Relaxed point defects in InSbO4 (P2/c)

Each is one defect in a periodic cell, named by the atoms that it adds and removes. Nearby atoms may have rearranged, and its site needn't be the most stable one. Unless it was free, the lattice is the bulk crystal's, which may come from another functional.

Sb in place of one O atom (In16O63Sb17, charge +3), loosely relaxed in r2SCAN:
96
Lattice="9.6315 -5.7632 -0.1655 -9.6315 -5.7632 0.1655 0.359 -5.7632 -10.4527" pbc="T T T"
O 4.139 -11.978 -10.306
O 3.981 -9.323 -10.052
O -0.699 -6.481 -10.142
O -0.55 -12.333 -9.953
O -5.508 -12.099 -10.001
O -1.017 -14.941 -9.898
O -0.979 -9.439 -9.922
O -5.864 -9.357 -9.748
Sb 5.181 -10.59 -9.253
In 2.783 -7.736 -9.219
Sb 0.532 -14.007 -9.107
In -2.44 -13.36 -9.148
In 3.162 -13.237 -9.106
Sb 0.341 -10.542 -9.112
In -2.111 -7.725 -9.065
Sb 0.382 -5.238 -9.085
Sb -4.54 -10.591 -9.045
O 6.363 -9.338 -8.409
O 6.093 -12.153 -8.309
O 1.597 -9.342 -8.345
O 1.38 -12.029 -8.151
O -3.361 -9.315 -8.24
O 1.358 -6.614 -8.07
O -3.523 -12.028 -8.032
O 4.005 -11.037 -7.637
O -0.825 -13.705 -7.511
O -0.783 -10.967 -7.477
O -5.689 -10.983 -7.409
O 3.881 -8.011 -7.406
O -0.895 -5.445 -7.438
O -0.968 -8.12 -7.317
O -5.768 -8.031 -7.117
In 7.494 -9.706 -6.679
In 2.681 -9.632 -6.554
Sb 5.008 -6.713 -6.562
In -2.21 -9.661 -6.461
Sb 0.25 -12.35 -6.443
Sb 0.186 -6.843 -6.441
Sb -4.549 -6.677 -6.409
In -6.911 -9.685 -6.276
O 6.358 -7.937 -5.916
O 1.447 -13.746 -5.839
O 6.059 -10.933 -5.666
O 1.453 -8.034 -5.652
O -3.331 -7.943 -5.656
O 1.214 -5.197 -5.647
O -3.613 -10.951 -5.495
O 1.271 -10.926 -5.512
O -0.903 -12.064 -4.88
O 3.918 -6.317 -4.934
O 3.773 -9.294 -4.785
O -0.856 -6.353 -4.808
O -5.696 -6.303 -4.803
O -1.044 -3.535 -4.782
O -1.084 -9.312 -4.683
O -5.857 -9.29 -4.558
In 7.371 -7.683 -4.08
Sb 4.959 -10.583 -4.003
Sb 0.157 -4.8 -3.967
Sb 0.127 -10.552 -3.868
In -2.288 -7.651 -3.852
In 2.579 -7.682 -3.91
Sb -4.653 -10.589 -3.82
In -7.083 -7.634 -3.824
O 6.168 -9.302 -3.238
O 1.365 -3.541 -3.174
O -3.444 -9.316 -3.054
O 1.347 -9.301 -3.07
O 6.004 -6.341 -3.077
O 1.128 -12.122 -3.035
O 1.207 -6.273 -2.977
O -3.673 -6.305 -2.877
O -0.979 -5.15 -2.297
O 3.899 -5.186 -2.345
O -0.955 -10.971 -2.233
O -5.783 -5.153 -2.179
O -1.16 -7.932 -2.079
O 3.625 -7.949 -2.095
O -1.186 -2.238 -2.126
O -6.04 -7.924 -2.015
Sb 4.935 -6.689 -1.438
Sb 0.051 -6.608 -1.413
In 2.476 -3.878 -1.382
Sb 0.085 -1.017 -1.374
In 2.439 -9.672 -1.325
In -2.348 -9.619 -1.295
Sb -4.816 -6.663 -1.255
In -2.408 -3.854 -1.285
O 6.036 -8 -0.566
O -3.621 -7.975 -0.525
O 1.195 -7.934 -0.489
O 1.235 -2.314 -0.513
O 5.961 -5.206 -0.426
O -8.499 -5.37 -0.261
O 1.021 -5.193 -0.346
O -3.755 -5.219 -0.225

Sb in place of one O atom (In16O63Sb17, charge +5), loosely relaxed in r2SCAN:
96
Lattice="9.6315 -5.7632 -0.1655 -9.6315 -5.7632 0.1655 0.359 -5.7632 -10.4527" pbc="T T T"
O 4.107 -11.903 -10.356
O -0.788 -6.575 -10.202
O -5.512 -12.099 -10.011
O 3.99 -9.273 -10.044
O -0.879 -15.202 -9.902
O -0.579 -12.457 -9.947
O -1.013 -9.501 -9.912
O -5.879 -9.381 -9.728
Sb 5.179 -10.562 -9.263
In 2.772 -7.698 -9.198
Sb 0.163 -5.258 -9.207
In -2.479 -13.326 -9.124
In 3.323 -13.242 -9.142
Sb 0.342 -10.56 -9.126
In -2.183 -7.792 -9.082
Sb 0.524 -13.997 -9.042
Sb -4.543 -10.613 -9.034
O 1.608 -9.388 -8.354
O 6.414 -9.344 -8.442
O 6.061 -12.166 -8.334
O 1.373 -12.249 -8.237
O -3.381 -9.322 -8.209
O 1.361 -6.377 -8.147
O -3.517 -12.011 -8.005
O 3.996 -11.036 -7.652
O -0.845 -13.699 -7.526
O -0.714 -10.979 -7.474
O -0.823 -5.274 -7.508
O -5.691 -10.992 -7.405
O -0.951 -8.019 -7.353
O 3.877 -7.999 -7.411
O -5.791 -8.02 -7.112
In 7.443 -9.66 -6.642
Sb 5.001 -6.695 -6.551
In -2.184 -9.634 -6.452
In 2.703 -9.628 -6.549
Sb 0.222 -6.766 -6.463
Sb 0.246 -12.377 -6.397
Sb -4.551 -6.675 -6.402
In -6.902 -9.696 -6.282
O 6.349 -7.919 -5.91
O 1.435 -13.768 -5.816
O 6.044 -10.925 -5.669
O 1.481 -7.984 -5.715
O -3.311 -7.926 -5.666
O 1.219 -5.173 -5.627
O -3.602 -10.936 -5.495
O 1.289 -10.94 -5.517
O -0.897 -12.06 -4.853
O -0.87 -6.312 -4.856
O 3.919 -6.301 -4.929
O 3.763 -9.292 -4.772
O -5.696 -6.301 -4.797
O -1.044 -3.518 -4.777
O -1.046 -9.29 -4.694
O -5.852 -9.271 -4.572
In 7.347 -7.678 -4.069
Sb 4.948 -10.587 -3.991
Sb 0.145 -10.543 -3.864
In 2.58 -7.674 -3.925
In -2.262 -7.63 -3.854
Sb 0.145 -4.786 -3.946
Sb -4.646 -10.566 -3.832
In -7.065 -7.645 -3.809
O 6.153 -9.3 -3.237
O -3.432 -9.288 -3.08
O 6.019 -6.317 -3.073
O 1.357 -3.537 -3.141
O 1.177 -12.09 -2.99
O 1.342 -9.283 -3.037
O 1.197 -6.293 -2.973
O -3.659 -6.304 -2.867
O 3.91 -5.165 -2.361
O -0.993 -5.204 -2.293
O -0.952 -10.995 -2.241
O -5.769 -5.159 -2.153
O -1.121 -7.992 -2.057
O 3.585 -7.922 -2.081
O -1.18 -2.283 -2.144
O -6.019 -7.938 -2.005
Sb 4.927 -6.676 -1.459
Sb 0.067 -6.648 -1.41
In 2.495 -3.879 -1.364
Sb 0.071 -1.049 -1.41
In -2.381 -9.655 -1.332
In 2.47 -9.666 -1.319
In -2.422 -3.885 -1.301
Sb -4.796 -6.684 -1.248
O 5.976 -8.034 -0.577
O -3.569 -7.998 -0.514
O 1.239 -2.275 -0.497
O 5.973 -5.22 -0.423
O 1.008 -11.045 -0.317
O 1.226 -7.928 -0.325
O 0.985 -5.208 -0.347
O -3.731 -5.257 -0.195

Sb in place of one O atom (In16O63Sb17, charge -1), loosely relaxed in r2SCAN:
96
Lattice="9.6315 -5.7632 -0.1655 -9.6315 -5.7632 0.1655 0.359 -5.7632 -10.4527" pbc="T T T"
O -0.727 -12.085 -10.156
O 4.241 -12.133 -10.226
O -0.676 -6.345 -10.076
O -5.476 -12.16 -10.015
O -5.616 -9.495 -10.01
O 3.888 -9.41 -9.965
O -0.968 -9.273 -9.994
O -0.837 -15.072 -9.935
In 2.941 -13.717 -9.446
Sb 5.239 -10.604 -9.266
In 2.727 -7.641 -9.182
Sb 0.333 -16.362 -9.127
In -2.023 -13.407 -9.105
Sb 0.243 -10.443 -9.14
In -2.092 -7.669 -9.127
Sb -4.439 -10.686 -9.05
O 6.447 -9.324 -8.516
O 1.594 -15.106 -8.377
O 6.233 -12.127 -8.293
O -3.298 -9.339 -8.304
O 1.344 -8.97 -8.321
O 1.36 -6.274 -8.157
O -3.479 -12.154 -8.083
Sb 2.053 -11.859 -7.934
O 4.389 -10.782 -7.475
O -0.785 -5.17 -7.485
O -5.594 -10.947 -7.419
O -0.932 -10.949 -7.449
O 3.808 -7.94 -7.378
O -1.082 -13.769 -7.251
O -1.036 -7.925 -7.296
O -5.692 -7.99 -7.189
In 7.404 -9.65 -6.657
Sb 5.027 -6.688 -6.591
In -2.197 -9.609 -6.47
In 2.546 -9.538 -6.536
Sb 0.228 -6.678 -6.546
Sb 0.089 -12.502 -6.37
In -7.005 -9.589 -6.376
Sb -4.484 -6.691 -6.444
O 6.204 -7.992 -5.807
O 1.42 -7.92 -5.688
O 1.345 -13.83 -5.57
O -3.338 -7.981 -5.622
O 1.245 -5.18 -5.579
O -3.592 -10.952 -5.491
O 1.151 -10.907 -5.378
O -3.468 -5.258 -5.394
O -0.864 -6.321 -4.893
O 3.927 -6.317 -4.943
O -0.976 -12.105 -4.763
O 3.712 -9.335 -4.764
O -5.669 -6.346 -4.818
O -1.115 -3.572 -4.698
O -5.897 -9.313 -4.597
O -1.141 -9.315 -4.645
Sb 4.932 -10.621 -4.014
In 7.32 -7.717 -4.023
In -2.243 -7.619 -3.86
In 2.545 -7.634 -3.926
Sb 0.143 -4.816 -3.932
Sb -4.672 -10.577 -3.836
Sb 0.072 -10.56 -3.834
In -7.102 -7.64 -3.755
O 6.111 -9.335 -3.204
O 1.302 -9.265 -3.114
O 5.986 -6.331 -3.074
O 1.344 -3.563 -3.105
O -3.468 -9.311 -3.035
O 1.141 -6.32 -2.982
O 1.149 -12.06 -2.888
O -3.669 -6.343 -2.865
O 3.874 -5.2 -2.351
O -1.018 -5.222 -2.33
O -0.987 -10.958 -2.194
O 3.657 -7.973 -2.162
O -5.789 -5.254 -2.201
O -1.168 -7.954 -2.085
O -1.172 -2.214 -2.083
O -5.978 -7.991 -1.999
In 2.423 -9.732 -1.454
Sb 4.914 -6.7 -1.433
In -2.341 -9.591 -1.255
Sb 0.055 -6.671 -1.312
In -2.378 -3.913 -1.309
In 2.467 -3.893 -1.346
Sb 0.045 -0.956 -1.276
Sb -4.747 -6.734 -1.224
O 1.269 -8.014 -0.632
O 6.106 -7.982 -0.646
O 5.954 -5.2 -0.47
O 0.992 -5.121 -0.479
O 1.289 -2.209 -0.528
O -3.558 -7.999 -0.411
O 1.081 -10.982 -0.325
O -3.724 -5.251 -0.269

Sb in place of one O atom (In16O63Sb17, charge +2, atomic moments summing to 0.7 μB), loosely relaxed in r2SCAN:
96
Lattice="9.6315 -5.7632 -0.1655 -9.6315 -5.7632 0.1655 0.359 -5.7632 -10.4527" pbc="T T T"
O 4.149 -12.014 -10.265
O -0.77 -6.479 -10.21
O -0.679 -12.114 -10.08
O -1.06 -15.16 -9.98
O -5.515 -12.105 -10.044
O -0.942 -9.342 -9.958
O 3.946 -9.311 -10.043
O -5.818 -9.378 -9.736
Sb 9.772 -10.795 -9.457
Sb 5.172 -10.564 -9.252
In -2.126 -13.451 -9.2
In 2.949 -13.228 -9.19
Sb 0.312 -10.557 -9.182
In 2.722 -7.67 -9.21
Sb -4.467 -10.628 -9.118
In -2.149 -7.722 -9.098
O 1.525 -9.305 -8.368
O 6.375 -9.307 -8.415
O 6.124 -12.1 -8.291
O -3.344 -9.338 -8.258
O 1.291 -6.406 -8.192
O -3.41 -12.128 -8.145
O 1.312 -11.984 -8.112
Sb 1.101 -14.631 -7.725
O 3.999 -10.99 -7.64
O -5.566 -11.127 -7.518
O -0.888 -10.892 -7.527
O -0.895 -5.32 -7.46
O -0.727 -13.766 -7.4
O 3.893 -8.026 -7.441
O -1.004 -8.021 -7.335
O -5.793 -8.007 -7.16
Sb 5.123 -6.772 -6.672
In 7.416 -9.756 -6.635
In 2.665 -9.604 -6.598
Sb 0.203 -6.751 -6.53
Sb 0.15 -12.145 -6.445
In -2.231 -9.562 -6.449
Sb -4.602 -6.68 -6.44
In -6.614 -10.049 -6.151
O 6.404 -7.963 -5.902
O 1.293 -13.564 -5.794
O 1.475 -7.956 -5.744
O 5.995 -10.95 -5.648
O -3.368 -7.916 -5.633
O 1.226 -5.231 -5.553
O -3.602 -10.952 -5.55
O 1.206 -10.786 -5.506
O 3.917 -6.264 -5.061
O -0.979 -11.968 -4.862
O -0.877 -6.341 -4.866
O 3.758 -9.268 -4.806
O -5.762 -6.289 -4.816
O -1.043 -3.583 -4.76
O -1.076 -9.248 -4.688
O -5.779 -9.268 -4.509
In 7.408 -7.715 -4.067
Sb 4.9 -10.585 -3.989
In 2.554 -7.652 -3.951
Sb 0.133 -4.863 -3.901
Sb -4.596 -10.637 -3.821
Sb 0.102 -10.497 -3.835
In -7.11 -7.646 -3.834
In -2.265 -7.607 -3.844
O 6.17 -9.336 -3.254
O 1.383 -3.577 -3.192
O -3.404 -9.34 -3.097
O 1.355 -9.278 -3.063
O 5.996 -6.394 -3.092
O 1.113 -12.101 -3.044
O -3.709 -6.325 -2.898
O 1.179 -6.333 -2.928
O 3.9 -5.21 -2.376
O -0.993 -10.994 -2.255
O -0.964 -5.221 -2.258
O 3.637 -7.958 -2.152
O -5.821 -5.17 -2.172
O -1.14 -7.972 -2.077
O -1.151 -2.274 -2.143
O -6.029 -7.953 -2.042
Sb 4.903 -6.706 -1.422
In 2.482 -3.884 -1.383
Sb 0.072 -1.009 -1.39
In -2.395 -9.63 -1.319
In 2.435 -9.615 -1.287
Sb -4.813 -6.697 -1.259
Sb 0.075 -6.712 -1.28
In -2.374 -3.893 -1.301
O 6.038 -8.02 -0.608
O -3.598 -7.971 -0.503
O 1.259 -2.263 -0.548
O 1.035 -11.048 -0.421
O 1.268 -7.967 -0.389
O 5.91 -5.222 -0.45
O -3.76 -5.204 -0.306
O 1.081 -5.199 -0.346

Sb in place of one O atom (In16O63Sb17, charge +4, atomic moments summing to 0.8 μB), loosely relaxed in r2SCAN:
96
Lattice="9.6315 -5.7632 -0.1655 -9.6315 -5.7632 0.1655 0.359 -5.7632 -10.4527" pbc="T T T"
O 4.122 -11.941 -10.332
O -0.741 -6.509 -10.163
O -0.571 -12.396 -9.953
O -5.509 -12.099 -10.007
O 3.982 -9.295 -10.046
O -0.945 -15.078 -9.898
O -0.996 -9.468 -9.919
O -5.865 -9.366 -9.737
Sb 5.177 -10.576 -9.258
In 2.772 -7.713 -9.203
Sb 0.528 -13.986 -9.068
In -2.457 -13.357 -9.133
In 3.246 -13.238 -9.121
Sb 0.338 -10.547 -9.121
In -2.144 -7.755 -9.074
Sb 0.268 -5.207 -9.145
Sb -4.539 -10.603 -9.039
O 6.378 -9.339 -8.419
O 6.076 -12.16 -8.321
O 1.606 -9.375 -8.349
O 1.365 -12.154 -8.213
O -3.365 -9.321 -8.227
O 1.351 -6.506 -8.111
O -3.515 -12.024 -8.023
O 3.989 -11.049 -7.65
O -0.833 -13.703 -7.519
O -0.742 -10.972 -7.473
O -0.875 -5.371 -7.471
O -5.686 -10.99 -7.406
O 3.88 -8.006 -7.406
O -0.962 -8.077 -7.332
O -5.774 -8.032 -7.114
In 7.468 -9.687 -6.658
Sb 5.01 -6.706 -6.558
In -2.197 -9.648 -6.454
In 2.694 -9.628 -6.55
Sb 0.205 -6.806 -6.458
Sb 0.246 -12.365 -6.414
Sb -4.55 -6.679 -6.405
In -6.906 -9.696 -6.283
O 6.359 -7.929 -5.913
O 1.442 -13.756 -5.828
O 6.047 -10.929 -5.67
O 1.464 -8.012 -5.68
O -3.32 -7.934 -5.659
O 1.218 -5.186 -5.64
O -3.606 -10.944 -5.495
O 1.283 -10.936 -5.516
O -0.901 -12.063 -4.865
O 3.919 -6.308 -4.935
O 3.77 -9.293 -4.778
O -5.697 -6.303 -4.8
O -0.863 -6.335 -4.834
O -1.042 -3.527 -4.779
O -1.062 -9.301 -4.687
O -5.855 -9.28 -4.567
In 7.36 -7.682 -4.072
Sb 4.953 -10.587 -3.996
Sb 0.153 -4.796 -3.96
Sb 0.139 -10.548 -3.866
In 2.581 -7.678 -3.92
In -2.271 -7.642 -3.853
Sb -4.649 -10.577 -3.827
In -7.075 -7.64 -3.815
O 6.162 -9.303 -3.238
O 1.362 -3.541 -3.159
O -3.436 -9.302 -3.068
O 1.346 -9.291 -3.051
O 6.009 -6.332 -3.077
O 1.153 -12.106 -3.01
O 1.204 -6.285 -2.976
O -3.666 -6.307 -2.874
O 3.904 -5.174 -2.354
O -0.986 -5.178 -2.298
O -0.958 -10.982 -2.242
O -5.775 -5.157 -2.166
O -1.135 -7.964 -2.067
O 3.603 -7.936 -2.089
O -1.184 -2.256 -2.13
O -6.027 -7.931 -2.01
Sb 4.929 -6.682 -1.45
Sb 0.06 -6.626 -1.415
In 2.485 -3.875 -1.373
Sb 0.075 -1.026 -1.388
In 2.459 -9.669 -1.319
In -2.364 -9.639 -1.314
Sb -4.805 -6.673 -1.25
In -2.414 -3.869 -1.294
O 6.008 -8.016 -0.573
O -3.591 -7.986 -0.519
O 1.237 -2.289 -0.505
O 1.061 -11.079 -0.382
O 1.213 -7.919 -0.392
O 5.965 -5.213 -0.424
O 0.997 -5.197 -0.349
O -3.743 -5.236 -0.212

Sb in place of one In atom (In15O64Sb17, charge +2), relaxed in r2SCAN:
96
Lattice="9.6315 -5.7632 -0.1655 -9.6315 -5.7632 0.1655 0.359 -5.7632 -10.4527" pbc="T T T"
O 4.015 -12.205 -10.086
O -0.684 -12.097 -10.103
O -0.711 -6.319 -10.117
O -5.535 -12.044 -10.03
O 3.893 -9.352 -10.012
O -0.883 -15.073 -9.94
O -0.913 -9.327 -9.937
O -5.792 -9.262 -9.805
Sb 0.306 -16.365 -9.163
Sb 2.724 -13.503 -9.19
Sb 0.336 -10.582 -9.193
Sb 5.11 -10.582 -9.187
In 2.723 -7.652 -9.19
In -2.092 -13.418 -9.098
Sb -4.492 -10.601 -9.051
In -2.094 -7.656 -9.116
O 1.608 -15.027 -8.412
O 1.554 -9.352 -8.369
O 6.357 -9.326 -8.444
O 1.431 -12.207 -8.295
O 6.13 -12.096 -8.276
O -3.302 -9.31 -8.275
O 1.349 -6.282 -8.184
O -3.475 -12.082 -8.097
O -0.696 -10.987 -7.524
O 4.017 -10.952 -7.549
O -0.766 -5.16 -7.498
O -5.603 -10.935 -7.411
O 3.827 -7.949 -7.41
O -0.943 -13.739 -7.343
O -0.994 -7.955 -7.334
O -5.864 -7.932 -7.348
In 7.457 -9.613 -6.653
In 2.636 -9.604 -6.56
Sb 5.047 -6.688 -6.609
Sb 0.254 -12.479 -6.525
In -2.162 -9.646 -6.512
Sb -4.574 -6.669 -6.45
Sb 0.216 -6.686 -6.533
In -6.996 -9.681 -6.363
O 1.49 -13.741 -5.773
O 1.437 -7.958 -5.759
O 6.268 -7.957 -5.837
O 6.067 -10.951 -5.661
O -3.404 -7.984 -5.69
O 1.261 -10.975 -5.587
O 1.232 -5.202 -5.567
O -3.568 -10.956 -5.49
O 3.929 -6.321 -4.966
O -0.866 -12.107 -4.896
O -0.888 -6.336 -4.88
O 3.731 -9.328 -4.775
O -5.688 -6.344 -4.816
O -1.083 -9.332 -4.726
O -1.072 -3.551 -4.71
O -5.87 -9.311 -4.629
Sb 4.964 -10.597 -4.011
In 2.534 -7.656 -3.971
In 7.359 -7.658 -4.046
Sb 0.13 -10.603 -3.93
In -2.273 -7.681 -3.881
Sb 0.123 -4.833 -3.917
Sb -4.674 -10.603 -3.832
In -7.08 -7.657 -3.791
O 6.159 -9.315 -3.219
O 1.357 -3.565 -3.153
O 1.326 -9.312 -3.134
O 1.157 -12.085 -2.961
O -3.461 -9.332 -3.036
O 5.952 -6.344 -3.031
O -3.657 -6.337 -2.882
O 1.142 -6.344 -2.946
O -0.978 -10.957 -2.272
O -0.982 -5.187 -2.267
O 3.826 -5.211 -2.341
O 3.596 -7.976 -2.155
O -5.776 -5.201 -2.195
O -1.143 -7.983 -2.072
O -1.182 -2.194 -2.09
O -5.983 -7.957 -2.002
In 2.453 -9.681 -1.399
Sb 4.832 -6.715 -1.402
In 2.45 -3.84 -1.367
Sb 0.028 -6.669 -1.313
In -2.372 -3.849 -1.276
Sb 0.039 -0.925 -1.318
In -2.382 -9.646 -1.249
Sb -4.762 -6.686 -1.229
O 6.03 -7.975 -0.584
O 1.258 -2.186 -0.516
O 1.058 -10.935 -0.351
O -3.552 -7.955 -0.428
O 1.319 -7.931 -0.413
O 1.069 -5.19 -0.379
O 5.782 -5.223 -0.404
O -3.779 -5.161 -0.264

In in place of one O atom (In17O63Sb16, charge +1), loosely relaxed in r2SCAN:
96
Lattice="9.6315 -5.7632 -0.1655 -9.6315 -5.7632 0.1655 0.359 -5.7632 -10.4527" pbc="T T T"
O 4.124 -11.947 -10.318
O -0.705 -6.452 -10.131
O -0.635 -12.254 -10.017
O -5.522 -12.097 -10.007
O 3.963 -9.284 -10.041
O -1.053 -15.119 -9.913
O -0.972 -9.392 -9.927
O -5.8 -9.351 -9.777
Sb 5.171 -10.558 -9.254
In 2.741 -7.701 -9.196
In -2.364 -13.382 -9.139
In 3.18 -13.248 -9.14
Sb 0.31 -10.563 -9.128
In -2.116 -7.71 -9.077
Sb 0.29 -5.083 -9.129
In 0.557 -14.017 -9.011
Sb -4.522 -10.603 -9.043
O 6.326 -9.297 -8.388
O 6.094 -12.131 -8.322
O 1.578 -9.357 -8.348
O 1.341 -12.136 -8.167
O -3.338 -9.317 -8.242
O 1.329 -6.489 -8.119
O -3.518 -12.056 -8.049
O 3.997 -11.015 -7.635
O -0.789 -10.952 -7.46
O -0.902 -5.367 -7.459
O -0.905 -13.712 -7.435
O -5.675 -10.972 -7.41
O 3.846 -7.988 -7.395
O -0.976 -8.061 -7.316
O -5.753 -8.004 -7.128
In 7.479 -9.652 -6.662
In 2.662 -9.627 -6.557
Sb 5.004 -6.699 -6.571
In -2.201 -9.629 -6.454
Sb 0.199 -6.777 -6.475
Sb 0.209 -12.369 -6.427
In -6.958 -9.642 -6.355
Sb -4.543 -6.659 -6.406
O 6.315 -7.933 -5.874
O 1.428 -13.738 -5.794
O 6.055 -10.91 -5.656
O 1.445 -7.999 -5.682
O -3.32 -7.925 -5.642
O 1.216 -5.177 -5.631
O -3.611 -10.934 -5.504
O 1.258 -10.926 -5.515
O 3.917 -6.313 -4.936
O -0.919 -12.055 -4.846
O 3.75 -9.292 -4.78
O -5.697 -6.296 -4.786
O -0.869 -6.334 -4.833
O -1.077 -9.298 -4.676
O -1.06 -3.532 -4.745
O -5.885 -9.289 -4.602
In 7.357 -7.672 -4.058
Sb 4.944 -10.573 -3.989
Sb 0.131 -10.549 -3.866
In 2.563 -7.666 -3.925
Sb 0.149 -4.805 -3.944
Sb -4.671 -10.568 -3.84
In -7.086 -7.641 -3.815
In -2.271 -7.634 -3.842
O 6.158 -9.296 -3.221
O 1.358 -3.541 -3.151
O -3.459 -9.296 -3.064
O 1.347 -9.29 -3.065
O 6.001 -6.316 -3.081
O 1.141 -12.107 -3.008
O 1.188 -6.292 -2.969
O -3.674 -6.3 -2.868
O 3.883 -5.169 -2.362
O -0.983 -5.176 -2.287
O -0.971 -10.971 -2.244
O -5.792 -5.149 -2.162
O -1.146 -7.961 -2.078
O 3.624 -7.938 -2.119
O -1.187 -2.231 -2.112
O -6.021 -7.933 -2.019
Sb 4.922 -6.673 -1.448
Sb 0.054 -6.639 -1.363
In 2.471 -3.871 -1.362
Sb 0.072 -0.993 -1.36
In -2.367 -9.621 -1.304
In 2.437 -9.639 -1.309
In -2.397 -3.864 -1.278
Sb -4.815 -6.663 -1.24
O 6.033 -7.987 -0.58
O -3.612 -7.968 -0.504
O 1.246 -2.271 -0.516
O 1.078 -11.069 -0.404
O 1.255 -7.919 -0.41
O 5.938 -5.196 -0.442
O 1.026 -5.178 -0.349
O -3.754 -5.214 -0.233

In in place of one O atom (In17O63Sb16, charge +3), loosely relaxed in r2SCAN:
96
Lattice="9.6315 -5.7632 -0.1655 -9.6315 -5.7632 0.1655 0.359 -5.7632 -10.4527" pbc="T T T"
O 4.127 -11.926 -10.345
O -0.705 -6.483 -10.131
O -0.621 -12.277 -10.014
O -5.523 -12.091 -10.011
O 3.981 -9.285 -10.041
O -1.034 -15.19 -9.901
O -0.967 -9.43 -9.922
O -5.845 -9.356 -9.735
Sb 5.182 -10.567 -9.261
In 3.212 -13.217 -9.161
In 2.748 -7.708 -9.198
In -2.381 -13.385 -9.133
Sb 0.321 -10.594 -9.143
In -2.12 -7.738 -9.084
Sb 0.272 -5.111 -9.144
In 0.527 -14.033 -9.025
Sb -4.528 -10.606 -9.042
O 1.588 -9.406 -8.361
O 6.341 -9.319 -8.39
O 6.083 -12.154 -8.327
O 1.367 -12.209 -8.194
O -3.34 -9.329 -8.237
O 1.346 -6.451 -8.127
O -3.519 -12.055 -8.045
O 3.993 -11.043 -7.654
O -0.742 -10.975 -7.476
O -0.86 -5.341 -7.472
O -0.898 -13.711 -7.434
O -5.671 -10.985 -7.408
O 3.848 -7.997 -7.401
O -0.965 -8.056 -7.325
O -5.785 -8.022 -7.152
In 7.478 -9.664 -6.649
In 2.675 -9.641 -6.56
Sb 5.011 -6.711 -6.569
In -2.184 -9.641 -6.461
Sb 0.211 -6.781 -6.476
Sb 0.228 -12.392 -6.428
Sb -4.554 -6.68 -6.417
In -6.934 -9.69 -6.32
O 6.326 -7.942 -5.88
O 1.437 -13.77 -5.817
O 6.048 -10.931 -5.673
O 1.458 -8.006 -5.699
O -3.328 -7.938 -5.659
O 1.222 -5.194 -5.619
O 1.274 -10.955 -5.526
O -3.598 -10.946 -5.509
O -0.898 -12.073 -4.857
O 3.928 -6.319 -4.938
O 3.758 -9.309 -4.785
O -5.696 -6.315 -4.806
O -0.86 -6.342 -4.839
O -1.064 -9.314 -4.684
O -1.048 -3.547 -4.742
O -5.864 -9.293 -4.597
In 7.367 -7.685 -4.058
Sb 4.953 -10.592 -3.999
Sb 0.144 -10.566 -3.872
In 2.574 -7.68 -3.93
Sb 0.153 -4.82 -3.933
Sb -4.651 -10.577 -3.844
In -7.078 -7.654 -3.817
In -2.259 -7.645 -3.848
O 6.162 -9.311 -3.23
O 1.369 -3.557 -3.152
O -3.44 -9.302 -3.072
O 1.353 -9.304 -3.065
O 6.017 -6.322 -3.082
O 1.155 -12.114 -2.999
O 1.197 -6.31 -2.957
O -3.666 -6.312 -2.875
O 3.903 -5.174 -2.369
O -0.973 -5.191 -2.277
O -0.956 -10.985 -2.249
O -5.784 -5.16 -2.172
O -1.117 -7.974 -2.061
O 3.625 -7.941 -2.11
O -1.18 -2.244 -2.109
O -6.012 -7.939 -2.02
Sb 4.935 -6.678 -1.457
Sb 0.07 -6.645 -1.36
In 2.491 -3.873 -1.366
Sb 0.075 -1.004 -1.361
In -2.361 -9.638 -1.313
In 2.456 -9.649 -1.311
In -2.398 -3.875 -1.284
Sb -4.806 -6.669 -1.244
O 6.022 -8.002 -0.578
O -3.588 -7.971 -0.509
O 1.256 -2.27 -0.514
O 1.055 -11.047 -0.372
O 1.279 -7.915 -0.372
O 5.951 -5.211 -0.437
O 1.037 -5.191 -0.347
O -3.76 -5.212 -0.228
